Relaxed structures: Cm AlGa3N4(010) [wurtzite (11-20)] on Pca21 Bi2MoO6(120)

2 cells of AlGa3N4(010) on 1 of Bi2MoO6(120), with [001] along [001]; the film is strained by +0.0% and −4.9% in the plane and +1.7% along its normal. The learned potential PET-MAD placed the film on the substrate, for up to three pairs of terminations. DFT then relaxed up to 6 Å on each side of the interface, with the rest of the substrate held and the rest of the film rigid, and the same atoms of each slab alone.

The interface (24 Al, 32 Bi, 72 Ga, 16 Mo, 96 N and 96 O atoms), relaxed in r2SCAN+rVV10:
336
Lattice="5.4732 0 0 0 19.5393 0 0 0 51.84" pbc="T T F"
O 0.156 5.179 6.656
O 3.651 7.038 7.2
Mo 5.077 6.279 7.839
O 0.628 7.691 8.354
O 0.793 13.963 8.514
Bi 0.195 2.268 8.648
O 1.781 5.245 8.828
Bi 2.814 11.96 8.825
O 3.595 3.028 8.917
O 1.574 0.433 9.014
O 1.47 10.358 8.996
O 4.472 0.548 9.135
Bi 2.615 8.443 9.115
O 4.085 10.295 9.082
O 4.462 5.443 9.391
O 4.035 15.301 9.429
Bi 0.206 18.336 9.374
Mo 2.772 4.371 9.905
Mo 5.345 14.275 9.95
O 1.313 3.134 10.445
O 4.475 12.756 10.529
O 1.829 12.81 10.704
Bi 2.801 0.66 10.762
Bi 5.444 10.233 10.777
O 1.533 8.384 11.101
O 1.622 18.218 11.083
O 4.364 18.231 11.124
O 4.279 8.361 11.165
O 0.659 15.278 11.242
O 4.126 3.127 11.401
O 2.785 5.421 11.385
O 0.519 1.037 11.699
Bi 0.1 6.636 11.662
Bi 2.857 16.432 11.694
O 3.263 10.809 11.758
Mo 2.788 12.482 12.219
Mo 0.075 2.747 12.347
O 3.452 14.115 12.727
O 0.578 4.409 12.9
Bi 2.802 8.713 12.903
Bi 0.033 18.65 12.961
O 0.512 9.777 13.302
O 1.467 12.21 13.339
O 3.339 19.484 13.343
O 2.032 2.37 13.409
O 1.545 6.947 13.427
O 4.35 16.717 13.441
O 4.282 6.89 13.511
O 1.613 16.672 13.506
O 4.769 2.103 13.804
Bi 2.755 5.149 13.787
Bi 0.076 14.911 13.804
O 4.203 11.834 13.895
Mo 2.839 1.269 14.546
Mo 0.102 11.001 14.636
O 1.467 0.436 15.288
Bi 0.018 7.121 15.396
O 2.032 10.167 15.378
Bi 2.813 16.898 15.378
O 1.545 5.38 15.671
O 1.613 15.092 15.742
O 4.35 15.137 15.676
O 4.203 0.06 15.844
O 4.282 5.323 15.755
O 4.769 9.899 15.774
O 0.602 12.325 15.839
O 3.249 2.493 15.881
O 0.602 17.612 16.111
Bi 0.018 3.487 16.242
O 3.249 7.827 16.185
Bi 2.813 13.271 16.229
Mo 2.839 9.52 16.824
Mo 0.102 19.221 16.892
O 0.512 1.376 17.532
Bi 2.755 5.715 17.474
Bi 0.076 15.471 17.488
O 3.339 11.13 17.605
O 0.512 6.71 17.836
O 1.467 9.142 17.873
O 3.339 16.417 17.878
O 2.032 18.842 17.943
O 4.282 3.823 18.045
O 1.545 3.879 17.961
O 1.613 13.605 18.04
O 4.35 13.649 17.975
Bi 2.755 2.081 18.321
Bi 0.076 11.844 18.338
O 4.769 18.575 18.338
O 4.203 8.766 18.429
Mo 2.839 17.741 19.081
Mo 0.102 7.933 19.17
O 1.467 16.908 19.822
Bi 0.018 4.054 19.93
O 2.032 7.099 19.913
Bi 2.813 13.831 19.912
O 1.545 2.312 20.206
O 4.35 12.069 20.211
O 4.24 16.457 20.2
O 4.306 2.212 20.263
O 4.769 6.858 20.311
O 0.629 9.277 20.358
O 1.644 12.024 20.393
O 3.302 18.921 20.429
O 3.259 4.733 20.638
Bi 2.783 10.048 20.826
Bi 5.426 0.478 20.865
O 0.785 14.495 20.855
Mo 2.831 6.393 21.325
Mo 5.358 15.957 21.46
Bi 2.701 2.631 22.044
Bi 0.134 12.28 22.034
O 3.224 8.06 22.135
O 0.415 3.588 22.273
O 1.414 5.985 22.254
O 0.518 17.336 22.431
O 4.311 10.55 22.605
O 1.585 10.558 22.644
O 4.288 15.226 22.606
O 1.543 0.788 22.697
O 4.262 0.781 22.664
O 4.185 5.7 22.87
Bi 0.102 8.624 23.029
Bi 2.831 18.604 23.038
Mo 0.088 4.832 23.638
O 1.462 14.819 23.777
O 2.044 3.995 24.142
O 3.491 12.985 24.12
Bi 2.922 10.523 24.461
O 0.637 6.222 24.659
O 4.311 8.896 24.698
O 4.323 18.546 24.676
Bi 0.107 0.771 24.771
O 4.656 3.776 24.753
O 1.547 8.857 24.761
Bi 0.111 16.808 24.838
O 1.465 18.441 24.875
Bi 2.84 7.158 25.047
Mo 2.377 13.991 25.026
O 3.296 1.556 25.516
Mo 2.752 3.373 25.725
O 1.108 12.954 25.779
O 3.063 15.441 25.872
O 1.154 2.94 26.337
O 2.84 5.163 26.346
N 3.643 12.946 27.222
N 3.51 7.785 27.277
Ga 0.012 13.513 27.297
N 0.05 15.417 27.319
N 0.077 0.633 27.398
N 5.472 10.364 27.44
Ga 3.738 1.193 27.463
Ga 5.252 8.54 27.469
Al 3.735 15.927 27.474
N 3.676 17.733 27.462
N 3.714 3.095 27.556
Ga 0.025 3.762 27.609
N 5.472 5.589 27.566
Ga 3.817 11.144 27.593
Al 3.719 5.969 27.672
Ga 5.359 18.367 27.722
Ga 2.697 8.504 28.92
Al 0.917 10.967 28.945
N 0.911 12.841 28.904
Ga 2.756 13.438 28.904
N 2.736 0.664 29.006
Al 0.946 1.2 28.996
N 0.861 8.001 28.974
N 2.715 10.427 28.969
N 2.821 15.339 29.011
Ga 0.951 15.834 28.963
Ga 2.789 18.284 29.026
N 0.945 3.043 29.123
Ga 2.751 3.651 29.128
Ga 0.926 6.093 29.087
N 0.975 17.736 29.095
N 2.766 5.558 29.2
N 0.084 0.673 30.624
Ga 3.686 1.185 30.638
N 3.638 7.98 30.576
Ga 0.004 8.571 30.613
N 0.075 10.49 30.609
Ga 3.663 10.968 30.615
N 3.644 12.874 30.558
Ga 0.036 13.391 30.567
N 0.016 15.306 30.6
Al 3.684 15.839 30.622
N 3.682 3.085 30.691
Ga 0.034 3.651 30.695
N 5.46 5.563 30.709
Al 3.675 6.112 30.709
N 3.682 17.706 30.654
Ga 0.034 18.293 30.685
N 2.742 0.651 32.234
Al 0.946 1.192 32.234
N 0.92 8.015 32.216
Ga 2.77 8.533 32.223
N 2.739 10.445 32.225
Al 0.932 10.978 32.225
N 0.928 12.839 32.207
Ga 2.774 13.415 32.208
N 2.821 15.335 32.232
Ga 0.941 15.825 32.222
Ga 2.779 18.277 32.243
N 0.949 3.051 32.264
Ga 2.763 3.661 32.262
N 2.798 5.587 32.279
Ga 0.941 6.104 32.264
N 0.943 17.737 32.259
N 0.081 0.691 33.843
Ga 3.678 1.19 33.843
N 3.67 3.104 33.843
Ga 0.04 3.635 33.843
N 0.002 5.551 33.843
Al 3.677 6.087 33.843
N 3.678 7.952 33.843
Ga 0.037 8.539 33.843
N 0.081 10.461 33.843
Ga 3.678 10.959 33.843
N 3.67 12.874 33.843
Ga 0.04 13.405 33.843
N 0.002 15.32 33.843
Al 3.677 15.857 33.843
N 3.678 17.722 33.843
Ga 0.037 18.309 33.843
N 2.738 0.666 35.45
Al 0.941 1.202 35.45
N 0.941 3.067 35.45
Ga 2.774 3.654 35.45
N 2.818 5.576 35.45
Ga 0.941 6.074 35.45
N 0.933 7.989 35.45
Ga 2.777 8.52 35.45
N 2.738 10.435 35.45
Al 0.941 10.972 35.45
N 0.941 12.837 35.45
Ga 2.774 13.424 35.45
N 2.818 15.346 35.45
Ga 0.941 15.844 35.45
N 0.933 17.759 35.45
Ga 2.777 18.29 35.45
N 0.081 0.691 37.057
Ga 3.678 1.19 37.057
N 3.67 3.104 37.057
Ga 0.04 3.635 37.057
N 0.002 5.551 37.057
Al 3.677 6.087 37.057
N 3.678 7.952 37.057
Ga 0.037 8.539 37.057
N 0.081 10.461 37.057
Ga 3.678 10.959 37.057
N 3.67 12.874 37.057
Ga 0.04 13.405 37.057
N 0.002 15.32 37.057
Al 3.677 15.857 37.057
N 3.678 17.722 37.057
Ga 0.037 18.309 37.057
N 2.738 0.666 38.664
Al 0.941 1.202 38.664
N 0.941 3.067 38.664
Ga 2.774 3.654 38.664
N 2.818 5.576 38.664
Ga 0.941 6.074 38.664
N 0.933 7.989 38.664
Ga 2.777 8.52 38.664
N 2.738 10.435 38.664
Al 0.941 10.972 38.664
N 0.941 12.837 38.664
Ga 2.774 13.424 38.664
N 2.818 15.346 38.664
Ga 0.941 15.844 38.664
N 0.933 17.759 38.664
Ga 2.777 18.29 38.664
N 0.081 0.691 40.271
Ga 3.678 1.19 40.271
N 3.67 3.104 40.271
Ga 0.04 3.635 40.271
N 0.002 5.551 40.271
Al 3.677 6.087 40.271
N 3.678 7.952 40.271
Ga 0.037 8.539 40.271
N 0.081 10.461 40.271
Ga 3.678 10.959 40.271
N 3.67 12.874 40.271
Ga 0.04 13.405 40.271
N 0.002 15.32 40.271
Al 3.677 15.857 40.271
N 3.678 17.722 40.271
Ga 0.037 18.309 40.271
N 2.748 0.671 41.877
Al 0.948 1.205 41.854
N 0.928 3.068 41.887
Ga 2.762 3.656 41.857
N 2.82 5.581 41.872
Ga 0.946 6.083 41.854
N 0.923 7.996 41.891
Ga 2.77 8.527 41.858
N 2.748 10.441 41.877
Al 0.948 10.975 41.854
N 0.928 12.838 41.887
Ga 2.762 13.426 41.857
N 2.82 15.35 41.872
Ga 0.946 15.852 41.854
N 0.923 17.766 41.891
Ga 2.77 18.297 41.858
N 0.076 0.685 43.459
Ga 3.69 1.201 43.513
N 3.665 3.106 43.481
Ga 0.024 3.637 43.531
N 0.001 5.551 43.476
Al 3.687 6.077 43.498
N 3.667 7.939 43.485
Ga 0.014 8.54 43.528
N 0.076 10.454 43.459
Ga 3.69 10.97 43.513
N 3.665 12.875 43.481
Ga 0.024 13.406 43.531
N 0.001 15.321 43.476
Al 3.687 15.847 43.498
N 3.667 17.709 43.485
Ga 0.014 18.31 43.528
Al 1.099 1.296 44.87
Ga 2.576 3.747 44.901
Ga 1.093 6.211 44.886
Ga 2.607 8.632 44.898
Al 1.099 11.066 44.87
Ga 2.576 13.516 44.901
Ga 1.093 15.981 44.886
Ga 2.607 18.402 44.898
N 2.813 5.553 45.049
N 2.813 15.323 45.049
N 2.775 0.667 45.096
N 0.886 3.043 45.13
N 2.775 10.437 45.096
N 0.886 12.813 45.13
N 0.872 8.01 45.163
N 0.872 17.78 45.163

The strained slab of Cm AlGa3N4(010) [wurtzite (11-20)] alone (24 Al, 72 Ga and 96 N atoms), relaxed in r2SCAN+rVV10:
192
Lattice="5.4732 0 0 0 19.5393 0 0 0 32" pbc="T T F"
N 3.622 3.125 7.088
N 3.643 7.923 7.123
N 3.622 12.895 7.088
N 3.643 17.692 7.123
N 0.073 0.67 7.206
N 0.052 5.541 7.16
N 0.073 10.44 7.206
N 0.052 15.311 7.16
Ga 3.82 1.319 7.345
Ga 5.365 3.732 7.337
Ga 5.337 8.628 7.334
Ga 3.82 11.089 7.345
Ga 5.365 13.502 7.337
Ga 5.337 18.398 7.334
Al 3.851 6.17 7.375
Al 3.851 15.94 7.375
Ga 2.765 3.649 8.723
Ga 0.969 6.079 8.74
Ga 2.775 8.515 8.716
Ga 2.765 13.419 8.723
Ga 0.969 15.848 8.74
Ga 2.775 18.285 8.716
N 2.745 0.659 8.775
Al 0.956 1.19 8.752
N 0.946 3.051 8.769
N 2.827 5.564 8.798
N 0.942 7.982 8.768
N 2.745 10.428 8.775
Al 0.956 10.96 8.752
N 0.946 12.821 8.769
N 2.827 15.334 8.798
N 0.942 17.752 8.768
N 0.094 0.692 10.386
Ga 3.694 1.198 10.393
N 3.671 3.107 10.365
Ga 0.045 3.638 10.392
N 0.027 5.551 10.382
Al 3.697 6.084 10.402
N 3.679 7.948 10.367
Ga 0.038 8.54 10.388
N 0.094 10.462 10.386
Ga 3.694 10.967 10.393
N 3.671 12.877 10.365
Ga 0.045 13.407 10.392
N 0.027 15.321 10.382
Al 3.697 15.854 10.402
N 3.679 17.718 10.367
Ga 0.038 18.309 10.388
N 2.754 0.662 11.985
Al 0.956 1.196 11.984
N 0.953 3.058 11.985
Ga 2.782 3.653 11.978
N 2.824 5.575 11.992
Ga 0.954 6.082 11.984
N 0.948 7.99 11.984
Ga 2.791 8.517 11.975
N 2.754 10.431 11.985
Al 0.956 10.966 11.984
N 0.953 12.828 11.985
Ga 2.782 13.422 11.978
N 2.824 15.345 11.992
Ga 0.954 15.851 11.984
N 0.948 17.759 11.984
Ga 2.791 18.287 11.975
N 0.093 0.69 13.587
Ga 3.69 1.189 13.587
N 3.682 3.103 13.587
Ga 0.052 3.634 13.587
N 0.014 5.55 13.587
Al 3.689 6.086 13.587
N 3.69 7.951 13.587
Ga 0.049 8.538 13.587
N 0.093 10.46 13.587
Ga 3.69 10.959 13.587
N 3.682 12.873 13.587
Ga 0.052 13.404 13.587
N 0.014 15.319 13.587
Al 3.689 15.856 13.587
N 3.69 17.721 13.587
Ga 0.049 18.308 13.587
N 2.75 0.665 15.194
Al 0.953 1.202 15.194
N 0.953 3.067 15.194
Ga 2.786 3.653 15.194
N 2.83 5.575 15.194
Ga 0.953 6.074 15.194
N 0.945 7.988 15.194
Ga 2.789 8.519 15.194
N 2.75 10.435 15.194
Al 0.953 10.971 15.194
N 0.953 12.836 15.194
Ga 2.786 13.423 15.194
N 2.83 15.345 15.194
Ga 0.953 15.843 15.194
N 0.945 17.758 15.194
Ga 2.789 18.289 15.194
N 0.093 0.69 16.801
Ga 3.69 1.189 16.801
N 3.682 3.103 16.801
Ga 0.052 3.634 16.801
N 0.014 5.55 16.801
Al 3.689 6.086 16.801
N 3.69 7.951 16.801
Ga 0.049 8.538 16.801
N 0.093 10.46 16.801
Ga 3.69 10.959 16.801
N 3.682 12.873 16.801
Ga 0.052 13.404 16.801
N 0.014 15.319 16.801
Al 3.689 15.856 16.801
N 3.69 17.721 16.801
Ga 0.049 18.308 16.801
N 2.75 0.665 18.408
Al 0.953 1.202 18.408
N 0.953 3.067 18.408
Ga 2.786 3.653 18.408
N 2.83 5.575 18.408
Ga 0.953 6.074 18.408
N 0.945 7.988 18.408
Ga 2.789 8.519 18.408
N 2.75 10.435 18.408
Al 0.953 10.971 18.408
N 0.953 12.836 18.408
Ga 2.786 13.423 18.408
N 2.83 15.345 18.408
Ga 0.953 15.843 18.408
N 0.945 17.758 18.408
Ga 2.789 18.289 18.408
N 0.093 0.69 20.015
Ga 3.69 1.189 20.015
N 3.682 3.103 20.015
Ga 0.052 3.634 20.015
N 0.014 5.55 20.015
Al 3.689 6.086 20.015
N 3.69 7.951 20.015
Ga 0.049 8.538 20.015
N 0.093 10.46 20.015
Ga 3.69 10.959 20.015
N 3.682 12.873 20.015
Ga 0.052 13.404 20.015
N 0.014 15.319 20.015
Al 3.689 15.856 20.015
N 3.69 17.721 20.015
Ga 0.049 18.308 20.015
N 2.76 0.67 21.622
Al 0.96 1.204 21.598
N 0.94 3.068 21.631
Ga 2.774 3.656 21.601
N 2.832 5.58 21.616
Ga 0.958 6.082 21.598
N 0.934 7.995 21.635
Ga 2.782 8.526 21.602
N 2.76 10.44 21.622
Al 0.96 10.974 21.598
N 0.94 12.837 21.631
Ga 2.774 13.425 21.601
N 2.832 15.35 21.616
Ga 0.958 15.851 21.598
N 0.934 17.765 21.635
Ga 2.782 18.296 21.602
N 0.088 0.684 23.203
N 3.677 3.105 23.225
N 0.013 5.55 23.22
Al 3.699 6.077 23.242
N 3.679 7.938 23.229
N 0.088 10.454 23.203
N 3.677 12.875 23.225
N 0.013 15.32 23.22
Al 3.699 15.846 23.242
N 3.679 17.708 23.229
Ga 3.702 1.2 23.257
Ga 0.036 3.636 23.275
Ga 0.026 8.539 23.272
Ga 3.702 10.97 23.257
Ga 0.036 13.406 23.275
Ga 0.026 18.309 23.272
Al 1.111 1.295 24.614
Ga 2.588 3.746 24.645
Ga 1.105 6.21 24.63
Ga 2.618 8.632 24.642
Al 1.111 11.065 24.614
Ga 2.588 13.516 24.645
Ga 1.105 15.98 24.63
Ga 2.618 18.401 24.642
N 2.786 0.666 24.841
N 2.825 5.552 24.793
N 2.786 10.436 24.841
N 2.825 15.322 24.793
N 0.898 3.042 24.875
N 0.884 8.009 24.907
N 0.898 12.812 24.875
N 0.884 17.779 24.907

The interface (24 Al, 32 Bi, 72 Ga, 16 Mo, 96 N and 96 O atoms), relaxed in r2SCAN+rVV10:
336
Lattice="5.4732 0 0 0 19.5393 0 0 0 51.84" pbc="T T F"
O 0.053 4.756 6.607
O 3.949 7.05 6.8
Bi 0.393 9.632 7.271
Mo 5.235 6.16 7.54
O 0.997 7.616 7.519
Bi 0.252 2.236 8.495
O 0.563 13.895 8.48
O 1.814 5.393 8.691
O 1.804 10.002 8.685
O 3.712 3.267 8.75
O 1.604 0.465 8.923
O 4.542 9.585 8.856
O 4.474 0.601 9.009
O 4.536 5.757 9.165
Bi 2.831 8.184 9.261
Bi 0.222 18.354 9.272
O 3.888 15.178 9.572
Mo 2.758 4.421 9.774
Mo 5.296 14.213 9.977
O 1.367 3.258 10.27
Bi 2.857 0.572 10.72
O 1.827 13.014 10.714
Bi 5.406 10.252 10.828
O 4.615 12.747 10.837
O 1.609 18.23 10.972
O 4.365 18.286 10.989
O 1.493 8.42 11.059
O 0.664 15.398 11.138
O 2.952 5.499 11.215
O 4.227 8.393 11.178
O 4.144 3.149 11.291
O 0.559 1.127 11.552
O 3.229 10.775 11.608
Bi 2.798 16.29 11.57
Bi 0.072 6.602 11.652
Mo 2.772 12.544 12.065
Mo 0.07 2.737 12.265
O 3.346 14.204 12.714
O 0.607 4.431 12.777
Bi 2.738 8.821 12.878
Bi 0.043 18.538 12.866
O 0.512 9.777 13.214
O 2.032 2.37 13.321
O 1.545 6.947 13.34
O 1.467 12.21 13.252
O 3.339 19.484 13.256
O 4.282 6.89 13.424
O 1.613 16.672 13.419
O 4.35 16.717 13.354
O 4.769 2.103 13.717
Bi 2.755 5.149 13.699
Bi 0.076 14.911 13.717
O 4.203 11.834 13.807
Mo 2.839 1.269 14.459
Mo 0.102 11.001 14.549
O 1.467 0.436 15.201
Bi 0.018 7.121 15.309
O 2.032 10.167 15.291
Bi 2.813 16.898 15.291
O 1.545 5.38 15.584
O 4.35 15.137 15.589
O 4.282 5.323 15.668
O 4.769 9.899 15.687
O 1.613 15.092 15.655
O 4.203 0.06 15.757
O 3.249 2.493 15.794
O 0.602 12.325 15.752
O 0.602 17.612 16.024
O 3.249 7.827 16.098
Bi 2.813 13.271 16.142
Bi 0.018 3.487 16.155
Mo 2.839 9.52 16.737
Mo 0.102 19.221 16.805
O 0.512 1.376 17.445
Bi 2.755 5.715 17.387
Bi 0.076 15.471 17.401
O 3.339 11.13 17.518
O 0.512 6.71 17.749
O 1.467 9.142 17.786
O 3.339 16.417 17.791
O 1.545 3.879 17.874
O 4.35 13.649 17.888
O 2.032 18.842 17.856
O 4.282 3.823 17.958
O 1.613 13.605 17.953
Bi 2.755 2.081 18.234
O 4.203 8.766 18.342
Bi 0.076 11.844 18.251
O 4.769 18.575 18.251
Mo 2.839 17.741 18.994
Mo 0.102 7.933 19.083
O 1.467 16.908 19.735
Bi 0.018 4.054 19.843
O 2.032 7.099 19.825
Bi 2.813 13.831 19.825
O 4.287 2.215 20.142
O 1.545 2.312 20.119
O 4.35 12.069 20.123
O 4.748 6.878 20.231
O 0.64 9.272 20.261
O 1.636 12.026 20.269
O 4.189 16.467 20.286
O 3.284 18.956 20.311
Bi 0.064 0.387 20.595
O 3.305 4.728 20.611
Bi 2.768 10.064 20.744
O 0.676 14.537 20.778
Mo 2.793 6.399 21.26
Mo 5.455 16.108 21.494
Bi 2.865 2.549 21.878
Bi 0.116 12.348 21.929
O 0.484 17.822 21.954
O 1.328 5.911 22.073
O 3.12 8.04 22.109
O 0.162 3.61 22.291
O 1.598 0.685 22.386
O 4.34 0.739 22.363
O 4.322 10.567 22.524
O 1.587 10.566 22.554
Bi 2.682 18.31 22.655
O 4.511 15.577 22.821
O 4.075 5.775 22.885
O 1.77 15.698 22.989
Bi 0.177 8.656 23.078
O 3.261 13.207 23.207
Mo 0.03 4.944 23.57
O 1.987 4.093 24.073
Mo 2.368 14.461 24.125
Bi 0.016 0.806 24.169
Bi 2.969 10.734 24.276
O 0.666 6.466 24.449
O 1.42 18.435 24.549
O 4.169 18.676 24.532
O 1.633 9.025 24.737
O 4.302 9.027 24.692
O 1.002 13.545 24.667
O 3.37 1.818 24.848
O 4.731 4.03 24.867
Bi 2.885 7.301 25.053
Mo 2.723 3.386 25.544
O 3.099 15.163 25.639
Bi 2.741 19.069 25.975
O 1.222 2.715 26.24
O 2.825 5.075 26.348
N 3.594 7.626 27.349
N 3.7 12.621 27.345
Al 3.689 15.569 27.285
N 3.568 17.444 27.389
N 3.757 2.871 27.476
Ga 0.099 3.538 27.529
N 0.117 10.128 27.503
Ga 5.436 13.325 27.501
N 0.011 15.161 27.454
N 0.166 0.274 27.552
N 0.041 5.367 27.595
Ga 5.351 8.311 27.558
Al 3.766 5.788 27.659
Ga 3.908 10.838 27.679
Ga 5.345 17.983 27.687
Ga 3.995 1.096 27.836
Ga 2.773 8.256 29.006
Al 0.999 10.71 29.022
N 0.976 12.583 28.982
Ga 2.81 13.182 28.963
N 2.854 15.099 28.985
Ga 0.971 15.542 29.031
N 2.831 0.366 29.15
Al 1.047 0.919 29.1
N 0.993 2.774 29.099
Ga 2.806 3.422 29.099
Ga 0.98 5.837 29.118
N 0.939 7.745 29.057
N 2.789 10.17 29.064
N 0.963 17.455 29.114
Ga 2.792 17.974 29.103
N 2.833 5.319 29.209
N 3.709 7.711 30.646
N 3.697 12.632 30.631
Al 3.725 15.544 30.631
N 0.15 0.41 30.709
N 3.73 2.831 30.696
Ga 0.1 3.386 30.7
N 0.051 5.294 30.746
Al 3.737 5.843 30.74
Ga 0.068 8.313 30.681
N 0.137 10.236 30.678
Ga 3.727 10.72 30.687
Ga 0.09 13.125 30.651
N 0.059 15.036 30.679
N 3.721 17.418 30.678
Ga 0.069 18.03 30.726
Ga 3.758 0.931 30.764
N 2.797 0.372 32.313
Al 1.009 0.935 32.305
N 1.004 2.792 32.299
Ga 2.825 3.405 32.296
N 2.86 5.324 32.321
Ga 0.996 5.835 32.308
N 0.983 7.747 32.278
Ga 2.83 8.267 32.278
N 2.798 10.181 32.286
Al 0.995 10.713 32.288
N 0.99 12.574 32.274
Ga 2.828 13.161 32.273
N 2.871 15.083 32.274
Ga 0.989 15.562 32.279
N 0.986 17.475 32.299
Ga 2.826 17.995 32.292
N 0.136 0.428 33.895
Ga 3.733 0.927 33.895
N 3.725 2.841 33.895
Ga 0.095 3.372 33.895
N 0.057 5.288 33.895
Al 3.732 5.824 33.895
N 3.733 7.689 33.895
Ga 0.092 8.276 33.895
N 0.136 10.198 33.895
Ga 3.733 10.696 33.895
N 3.725 12.611 33.895
Ga 0.095 13.142 33.895
N 0.057 15.057 33.895
Al 3.732 15.594 33.895
N 3.733 17.459 33.895
Ga 0.092 18.046 33.895
N 2.793 0.403 35.502
Al 0.996 0.939 35.502
N 0.996 2.804 35.502
Ga 2.829 3.391 35.502
N 2.873 5.313 35.502
Ga 0.996 5.811 35.502
N 0.988 7.726 35.502
Ga 2.832 8.257 35.502
N 2.793 10.172 35.502
Al 0.996 10.709 35.502
N 0.996 12.574 35.502
Ga 2.829 13.161 35.502
N 2.873 15.083 35.502
Ga 0.996 15.581 35.502
N 0.988 17.496 35.502
Ga 2.832 18.026 35.502
N 0.136 0.428 37.109
Ga 3.733 0.927 37.109
N 3.725 2.841 37.109
Ga 0.095 3.372 37.11
N 0.057 5.288 37.109
Al 3.732 5.824 37.109
N 3.733 7.689 37.109
Ga 0.092 8.276 37.109
N 0.136 10.198 37.109
Ga 3.733 10.696 37.109
N 3.725 12.611 37.109
Ga 0.095 13.142 37.11
N 0.057 15.057 37.109
Al 3.732 15.594 37.109
N 3.733 17.459 37.109
Ga 0.092 18.046 37.109
N 2.793 0.403 38.716
Al 0.996 0.939 38.716
N 0.996 2.804 38.717
Ga 2.829 3.391 38.716
N 2.873 5.313 38.716
Ga 0.996 5.811 38.716
N 0.988 7.726 38.716
Ga 2.832 8.257 38.717
N 2.793 10.172 38.716
Al 0.996 10.709 38.716
N 0.996 12.574 38.717
Ga 2.829 13.161 38.716
N 2.873 15.083 38.716
Ga 0.996 15.581 38.716
N 0.988 17.496 38.716
Ga 2.832 18.026 38.717
N 0.136 0.428 40.324
Ga 3.733 0.927 40.323
N 3.725 2.841 40.323
Ga 0.095 3.372 40.324
N 0.057 5.288 40.323
Al 3.732 5.824 40.323
N 3.733 7.689 40.324
Ga 0.092 8.276 40.323
N 0.136 10.198 40.324
Ga 3.733 10.696 40.323
N 3.725 12.611 40.323
Ga 0.095 13.142 40.324
N 0.057 15.057 40.323
Al 3.732 15.594 40.323
N 3.733 17.459 40.324
Ga 0.092 18.046 40.323
N 2.804 0.408 41.93
Al 1.003 0.942 41.907
N 0.983 2.805 41.939
Ga 2.817 3.393 41.91
N 2.875 5.318 41.925
Ga 1.001 5.82 41.906
N 0.977 7.733 41.944
Ga 2.825 8.264 41.91
N 2.804 10.178 41.93
Al 1.003 10.711 41.907
N 0.983 12.575 41.939
Ga 2.817 13.163 41.91
N 2.875 15.087 41.925
Ga 1.001 15.589 41.906
N 0.977 17.503 41.944
Ga 2.825 18.034 41.91
N 0.131 0.422 43.511
N 3.72 2.843 43.534
N 0.056 5.288 43.529
N 3.722 7.676 43.538
N 0.131 10.191 43.511
N 3.72 12.612 43.534
N 0.056 15.058 43.529
N 3.722 17.445 43.538
Ga 3.745 0.938 43.565
Ga 0.079 3.374 43.584
Al 3.741 5.814 43.55
Ga 0.069 8.277 43.58
Ga 3.745 10.707 43.565
Ga 0.079 13.143 43.584
Al 3.741 15.584 43.55
Ga 0.069 18.047 43.58
Al 1.154 1.033 44.922
Ga 1.148 5.948 44.939
Al 1.154 10.803 44.922
Ga 1.148 15.718 44.939
Ga 2.631 3.484 44.953
Ga 2.662 8.369 44.95
Ga 2.631 13.253 44.953
Ga 2.662 18.139 44.95
N 2.829 0.404 45.149
N 2.867 5.29 45.101
N 2.829 10.174 45.149
N 2.867 15.06 45.101
N 0.941 2.78 45.183
N 0.927 7.747 45.216
N 0.941 12.55 45.183
N 0.927 17.517 45.216
